Relaxed crystal structures

Mg2ZnSe2S (Cmc21), relaxed in HSE06:
{"group": "Cmc2_1", "cell": {"a": 12.36, "b": 7.084, "c": 6.591}, "sites": [["Mg", "8b", 0.1598, 0.1744, 0], ["Zn", "4a", 0, 0.3474, 0.4815], ["Se", "8b", 0.1601, 0.1744, 0.609], ["S", "4a", 0, 0.3462, 0.1221]]}

Ca2ZnSe2S (Cmc21), relaxed in HSE06:
{"group": "Cmc2_1", "cell": {"a": 14.027, "b": 7.949, "c": 6.01}, "sites": [["Ca", "8b", 0.1582, 0.1789, 0], ["Zn", "4a", 0, 0.35, 0.4217], ["Se", "8b", 0.1499, 0.1852, 0.5044], ["S", "4a", 0, 0.3708, 0.0337]]}

CaSe (P63/mmc), relaxed in HSE06:
{"group": "P6_3/mmc", "cell": {"a": 5.019, "c": 5.881}, "sites": [["Ca", "2c", "1/3", "2/3", 0.25], ["Se", "2d", "1/3", "2/3", 0.75]]}

Mg2ZnTe2S (Cmc21), relaxed in HSE06:
{"group": "Cmc2_1", "cell": {"a": 13.145, "b": 7.442, "c": 6.921}, "sites": [["Mg", "8b", 0.1508, 0.1844, 0], ["Zn", "4a", 0, 0.3625, 0.4558], ["Te", "8b", 0.1576, 0.1797, 0.5968], ["S", "4a", 0, 0.3519, 0.1106]]}

Ca2ZnTe2S (Cmc21), relaxed in HSE06:
{"group": "Cmc2_1", "cell": {"a": 16.887, "b": 6.488, "c": 6.404}, "sites": [["Ca", "8b", 0.1593, 0.2476, 0], ["Zn", "4a", 0, 0.3762, 0.378], ["Te", "8b", 0.1512, 0.2455, 0.5015], ["S", "4a", 0, 0.2981, 0.025]]}

Mg2CdSe2S (Cmc21), relaxed in HSE06:
{"group": "Cmc2_1", "cell": {"a": 12.58, "b": 7.278, "c": 6.809}, "sites": [["Mg", "8b", 0.1621, 0.1719, 0], ["Cd", "4a", 0, 0.339, 0.4843], ["Se", "8b", 0.1693, 0.163, 0.6214], ["S", "4a", 0, 0.3293, 0.1082]]}

Ca2ZnSe2S (Cmc21), relaxed in HSE06:
{"group": "Cmc2_1", "cell": {"a": 16.402, "b": 6.004, "c": 6.006}, "sites": [["Ca", "8b", 0.1639, 0.2444, 0], ["Zn", "4a", 0, 0.3585, 0.4019], ["Se", "8b", 0.1547, 0.2508, 0.502], ["S", "4a", 0, 0.2784, 0.0277]]}
